Relaxed structures: In0.4375Al0.1875Ga0.375P/GaAs on GaAs(110)

Each layer is strained to the substrate's lattice, and an alloy is one quasirandom cell.

A superlattice of the two layers (Al6As32Ga44In14P32), relaxed in r2SCAN:
128
Lattice="7.9917 0 0 0 11.302 0 0 0 31.8838" pbc="T T T"
P 5.995 4.337 0.88
P 5.893 9.9 0.935
P 1.999 4.217 1.009
Ga 0.036 5.603 0.962
Ga 3.963 5.595 1.006
P 2.1 9.784 1.027
In 0.037 11.263 0.985
Ga 3.958 11.256 0.973
P 0.099 7.006 2.849
P 3.893 1.351 2.878
In 5.956 2.827 2.904
Al 2.031 8.353 2.936
In 5.956 8.366 2.949
P 0.098 1.474 3
Al 2.032 2.821 2.965
P 3.892 6.897 2.992
P 5.889 4.309 4.939
P 2.113 4.114 4.986
In 0.054 5.629 4.98
Ga 3.947 5.621 5.001
P 1.998 9.6 4.958
In 0.055 11.216 4.99
In 3.943 11.213 4.977
P 5.994 9.746 5.068
P 0.105 1.478 6.964
Al 2.028 2.824 6.986
In 5.955 2.822 6.968
P 3.977 6.995 6.968
Ga 2.023 8.368 6.986
Ga 5.953 8.387 6.997
P 3.88 1.363 7.054
P 0.004 7.099 7.058
P 1.999 4.218 8.923
P 5.996 4.406 8.928
Ga 0.046 5.636 8.919
Ga 3.952 5.623 8.93
P 2.104 9.733 8.936
P 5.886 9.866 8.854
In 0.045 11.228 8.948
Ga 3.945 11.222 8.918
P 3.894 1.343 10.814
P 0.105 7.014 10.819
Al 2.032 2.819 10.882
In 5.955 2.829 10.893
P 3.887 6.903 10.931
Al 2.031 8.356 10.878
In 5.957 8.368 10.897
P 0.097 1.464 10.959
P 2.109 4.097 12.911
P 5.893 4.303 12.933
In 0.059 5.618 12.933
Ga 3.946 5.617 12.939
P 1.998 9.618 12.881
In 3.944 11.222 12.925
P 5.998 9.766 13.002
In 0.058 11.226 12.969
Al 2.02 2.8 14.904
In 5.978 2.805 14.948
P 3.988 7.038 14.882
Ga 2.011 8.393 14.904
Ga 5.979 8.402 14.917
P 0.107 1.421 15
P 3.894 1.381 14.994
P 0.004 7.11 14.995
Ga 0.02 0.02 16.887
Ga 3.982 0.016 16.901
As 2 4.289 16.864
Ga 0.018 5.736 16.911
Ga 3.982 5.732 16.865
As 2.005 9.881 16.874
As 5.991 9.91 16.869
As 5.996 4.365 17.012
As 0.002 1.448 18.885
As 3.997 1.454 18.89
Ga 1.998 2.875 18.874
Ga 5.996 2.872 18.935
As 0.007 7.125 18.919
As 3.992 7.123 18.885
Ga 2 8.531 18.912
Ga 5.995 8.533 18.895
Ga 0.001 0.054 20.893
Ga 3.998 0.056 20.899
As 1.999 4.279 20.885
As 5.995 4.282 20.925
Ga 0.002 5.694 20.9
Ga 3.997 5.695 20.88
As 2 9.948 20.903
As 5.994 9.942 20.896
As 0.001 1.466 22.889
As 3.997 1.463 22.9
Ga 2 2.876 22.893
Ga 5.994 2.876 22.916
As 0.003 7.11 22.896
As 3.995 7.108 22.883
Ga 2 8.524 22.896
Ga 5.994 8.521 22.891
Ga 0.003 0.044 24.875
Ga 3.994 0.045 24.893
As 1.999 4.285 24.899
As 5.994 4.293 24.903
Ga 0.004 5.702 24.896
Ga 3.994 5.704 24.891
As 1.999 9.933 24.9
As 5.995 9.937 24.89
As 0.001 1.455 26.866
As 3.996 1.455 26.894
Ga 1.998 2.871 26.903
Ga 5.994 2.868 26.887
As 0.001 7.118 26.893
As 3.995 7.124 26.888
Ga 1.997 8.534 26.913
Ga 5.995 8.532 26.894
Ga 3.998 0.051 28.899
Ga 7.989 0.051 28.864
As 2.003 4.297 28.9
As 5.988 4.292 28.87
Ga 3.997 5.705 28.877
Ga 7.989 5.707 28.889
As 1.998 9.937 28.926
As 5.993 9.926 28.908
As -0.001 1.529 30.8
As 3.988 1.453 30.906
Ga 2.01 2.903 30.917
Ga 5.975 2.911 30.885
As 0.004 7.103 30.902
As 3.988 7.066 30.91
Ga 2.014 8.504 30.926
Ga 5.972 8.508 30.918
